Relaxed surfaces of Ti3Te2 (I4/mmm)

Miller indices refer to the conventional cell with roughly a = 3.5 Å, c = 18.3 Å. A slab's termination, or an adsorbate's site, needn't be the most stable one. Unless it was free, the lattice is the bulk crystal's, which may come from another functional.

A (001) slab (4 Te and 6 Ti atoms), relaxed in r2SCAN:
10
Lattice="4.9839 0 0 0 4.9831 0 0 0 20.3643" pbc="T T F"
Te 0 0 7.338
Te 2.492 2.492 7.338
Ti 2.492 0 8.665
Ti 0 2.492 8.665
Ti 0 0 10.182
Ti 2.492 2.492 10.182
Ti 2.492 0 11.7
Ti 0 2.492 11.7
Te 0 0 13.027
Te 2.492 2.492 13.027

A (001) slab with H added as an adsorbate (1 H, 8 Te and 12 Ti atoms), relaxed in r2SCAN with the first 12 atoms held:
21
Lattice="4.9839 4.9831 0 -4.9839 4.9831 0 0 0 20.3643" pbc="T T F"
Te 0 0 6.088
Te -2.492 2.492 6.088
Te 2.492 2.492 6.088
Te 0 4.983 6.088
Ti 0 2.492 7.415
Ti -2.492 4.983 7.415
Ti 2.492 4.983 7.415
Ti 0 7.475 7.415
Ti 0 0 8.932
Ti -2.492 2.492 8.932
Ti 2.492 2.492 8.932
Ti 0 4.983 8.932
Ti 0 7.475 10.431
Ti -2.492 4.983 10.479
Ti 2.492 4.983 10.479
Ti 0 2.491 10.552
Te 0 5.012 11.773
Te -2.463 7.475 11.774
Te 2.463 7.475 11.774
Te 0 9.937 11.775
H 0 2.491 12.285

A (001) slab with H added as an adsorbate (1 H, 8 Te and 12 Ti atoms), relaxed in r2SCAN with the first 12 atoms held:
21
Lattice="4.9839 4.9831 0 -4.9839 4.9831 0 0 0 20.3643" pbc="T T F"
Te 0 0 6.088
Te -2.492 2.492 6.088
Te 2.492 2.492 6.088
Te 0 4.983 6.088
Ti 0 2.492 7.415
Ti -2.492 4.983 7.415
Ti 2.492 4.983 7.415
Ti 0 7.475 7.415
Ti 0 0 8.932
Ti -2.492 2.492 8.932
Ti 2.492 2.492 8.932
Ti 0 4.983 8.932
H -1.245 1.245 9.514
Ti -2.493 4.982 10.439
Ti 0.002 7.476 10.439
Ti -0.013 2.479 10.48
Ti 2.505 4.996 10.48
Te -2.51 2.51 11.813
Te 2.491 2.492 11.772
Te -4.966 4.965 11.813
Te 0.001 4.982 11.772

A (001) slab with N added as an adsorbate (1 N, 8 Te and 12 Ti atoms, net moment 0.4 μB), relaxed in r2SCAN with the first 12 atoms held:
21
Lattice="4.9839 4.9831 0 -4.9839 4.9831 0 0 0 20.3643" pbc="T T F"
Te 0 0 6.088
Te -2.492 2.492 6.088
Te 2.492 2.492 6.088
Te 0 4.983 6.088
Ti 0 2.492 7.415
Ti -2.492 4.983 7.415
Ti 2.492 4.983 7.415
Ti 0 7.475 7.415
Ti 0 0 8.932
Ti -2.492 2.492 8.932
Ti 2.492 2.492 8.932
Ti 0 4.983 8.932
Ti 0 7.427 10.266
Ti -2.495 4.95 10.488
Ti 2.495 4.95 10.488
Ti 0 2.509 10.561
Te 0 0.031 11.82
Te 0 5.033 11.78
Te -2.416 7.45 11.766
Te 2.416 7.45 11.766
N 0 2.171 12.336

A (001) slab with N added as an adsorbate (1 N, 8 Te and 12 Ti atoms, net moment 0.1 μB), relaxed in r2SCAN with the first 12 atoms held:
21
Lattice="4.9839 4.9831 0 -4.9839 4.9831 0 0 0 20.3643" pbc="T T F"
Te 0 0 6.088
Te -2.492 2.492 6.088
Te 2.492 2.492 6.088
Te 0 4.983 6.088
Ti 0 2.492 7.415
Ti -2.492 4.983 7.415
Ti 2.492 4.983 7.415
Ti 0 7.475 7.415
Ti 0 0 8.932
Ti -2.492 2.492 8.932
Ti 2.492 2.492 8.932
Ti 0 4.983 8.932
Ti 0 7.475 10.277
Ti -2.492 4.983 10.488
Ti 2.492 4.983 10.488
Ti 0 2.492 10.563
Te 0 5.028 11.775
Te -2.449 7.475 11.775
Te 2.449 7.475 11.775
Te 0 9.921 11.775
N 0 2.492 12.344

A (001) slab with N added as an adsorbate (1 N, 8 Te and 12 Ti atoms), relaxed in r2SCAN with the first 12 atoms held:
21
Lattice="4.9839 4.9831 0 -4.9839 4.9831 0 0 0 20.3643" pbc="T T F"
Te 0 0 6.088
Te -2.492 2.492 6.088
Te 2.492 2.492 6.088
Te 0 4.983 6.088
Ti 0 2.492 7.415
Ti -2.492 4.983 7.415
Ti 2.492 4.983 7.415
Ti 0 7.475 7.415
Ti 0 0 8.932
Ti -2.492 2.492 8.932
Ti 2.492 2.492 8.932
Ti 0 4.983 8.932
N 1.246 1.246 8.93
Ti 0.041 2.45 10.396
Ti -2.533 5.025 10.396
Ti 2.467 5.008 10.462
Ti 0.025 7.45 10.462
Te -2.46 2.524 11.754
Te 2.521 2.52 11.802
Te -0.032 4.951 11.754
Te 4.955 4.954 11.802

A (001) slab (8 Te and 12 Ti atoms), relaxed in r2SCAN+rVV10:
20
Lattice="4.9839 0 0 0 4.9831 0 0 0 29.2474" pbc="T T F"
Te 0 0 7.345
Te 2.492 2.492 7.345
Ti 2.492 0 8.668
Ti 0 2.492 8.668
Ti 0 0 10.178
Ti 2.492 2.492 10.178
Ti 2.492 0 11.7
Ti 0 2.492 11.7
Te 0 0 13.014
Te 2.492 2.492 13.014
Te 2.492 0 16.234
Te 0 2.492 16.234
Ti 0 0 17.548
Ti 2.492 2.492 17.548
Ti 2.492 0 19.07
Ti 0 2.492 19.07
Ti 0 0 20.579
Ti 2.492 2.492 20.579
Te 2.492 0 21.903
Te 0 2.492 21.903
